Relaxed crystal structures

Sr2GeN2 (Cmce), relaxed in r2SCAN+rVV10:
{"group": "Cmce", "cell": {"a": 5.398, "b": 11.335, "c": 12.147}, "sites": [["Sr", "8f", 0, 0.0481, 0.1419], ["Sr", "8f", 0, 0.1438, 0.5591], ["Ge", "8f", 0, 0.24, 0.3197], ["N", "8f", 0, 0.079, 0.3586], ["N", "8f", 0, 0.1601, 0.9406]]}

Y3GeN2 (Cmcm), no spin, relaxed in r2SCAN+rVV10:
{"group": "Cmcm", "cell": {"a": 10.492, "b": 6.061, "c": 19.952}, "sites": [["Y", "4a", 0, 0, 0], ["Y", "8e", 0.3346, 0, 0], ["Y", "8f", 0, 0.3283, 0.1366], ["Y", "16h", 0.169, 0.1639, 0.6362], ["Ge", "4c", 0, 0.9398, 0.25], ["Ge", "8g", 0.1365, 0.532, 0.25], ["N", "8f", 0, 0.3332, 0.5717], ["N", "16h", 0.1666, 0.1669, 0.0727]]}
